Relaxed crystal structures

Cu6GaO8 (Fm-3m), relaxed in r2SCANh:
{"group": "Fm-3m", "cell": {"a": 8.996}, "sites": [["Cu", "24d", 0, 0.25, 0.25], ["Ga", "4a", 0, 0, 0], ["O", "32f", 0.1386, 0.1386, 0.1386]]}

Cu6AlO8 (Immm), relaxed in r2SCAN:
{"group": "Immm", "cell": {"a": 6.128, "b": 6.517, "c": 9.017}, "sites": [["Cu", "2a", 0, 0, 0], ["Cu", "2c", 0.5, 0.5, 0], ["Cu", "8k", 0.25, 0.25, 0.25], ["Al", "2b", 0, 0.5, 0.5], ["O", "8l", 0, 0.2102, 0.3658], ["O", "8m", 0.2418, 0, 0.1369]]}
